Relaxed crystal structures

Al3O3N (Imm2), relaxed in r2SCAN+D4:
{"group": "Imm2", "cell": {"a": 5.668, "b": 5.604, "c": 7.956}, "sites": [["Al", "2a", 0, 0, 0], ["Al", "2b", 0, 0.5, 0.2365], ["Al", "4d", 0, 0.2645, 0.6138], ["Al", "4c", 0.2499, 0, 0.3582], ["N", "4c", 0.2642, 0, 0.1247], ["O", "4d", 0, 0.2638, 0.8629], ["O", "4d", 0, 0.2358, 0.3721], ["O", "4c", 0.2322, 0, 0.606]]}

AlOF (P31m), relaxed in r2SCAN+D4:
{"group": "P31m", "cell": {"a": 4.771, "c": 4.185}, "sites": [["Al", "1a", 0, 0, 0], ["Al", "2b", "1/3", "2/3", 0.3871], ["O", "3c", 0.3328, 0, 0.1965], ["F", "3c", 0.6585, 0, 0.6762]]}

AlOF (R3m), relaxed in r2SCAN+D4:
{"group": "R3m", "cell": {"a": 5.663, "c": 13.11}, "sites": [["Al", "9b", 0.494, 0.506, 0], ["Al", "3a", 0, 0, 0.111], ["O", "9b", 0.1699, 0.8301, 0.0687], ["O", "3a", 0, 0, 0.2496], ["F", "9b", 0.8115, 0.1885, 0.9279], ["F", "3a", 0, 0, 0.7435]]}

AlOF (Pmn21), relaxed in r2SCAN+D4:
{"group": "Pmn2_1", "cell": {"a": 2.86, "b": 4.362, "c": 4.46}, "sites": [["Al", "2a", 0, 0.2019, 0], ["O", "2a", 0, 0.9436, 0.6895], ["F", "2a", 0, 0.5516, 0.2963]]}

Al2O3 (Fdd2), relaxed in r2SCAN+D4:
{"group": "Fdd2", "cell": {"a": 8.734, "b": 10.822, "c": 4.791}, "sites": [["Al", "16b", 0.1552, 0.0513, 0], ["O", "16b", 0.3307, 0.0433, 0.19], ["O", "8a", 0, 0, 0.1812]]}

Al2O3 (Cmc21), relaxed in r2SCAN+D4:
{"group": "Cmc2_1", "cell": {"a": 9.654, "b": 5.485, "c": 4.912}, "sites": [["Al", "8b", 0.1676, 0.1618, 0.28], ["O", "8b", 0.2198, 0.1203, 0.625], ["O", "4a", 0, 0.2233, 0.2191]]}

AlOF (I41md), relaxed in r2SCAN+D4:
{"group": "I4_1md", "cell": {"a": 3.528, "c": 9.76}, "sites": [["Al", "4a", 0, 0, 0], ["O", "4a", 0, 0, 0.1827], ["F", "4a", 0, 0, 0.7464]]}

AlOF (R3m), relaxed in r2SCAN:
{"group": "R3m", "cell": {"a": 5.674, "c": 13.174}, "sites": [["Al", "9b", 0.494, 0.506, 0], ["Al", "3a", 0, 0, 0.111], ["O", "9b", 0.1698, 0.8302, 0.0684], ["O", "3a", 0, 0, 0.2496], ["F", "9b", 0.8112, 0.1888, 0.9284], ["F", "3a", 0, 0, 0.7432]]}

AlOF (P3m1), relaxed in r2SCAN+D4:
{"group": "P3m1", "cell": {"a": 2.864, "c": 4.514}, "sites": [["Al", "1a", 0, 0, 0], ["O", "1b", "1/3", "2/3", 0.1503], ["F", "1c", "2/3", "1/3", 0.7411]]}
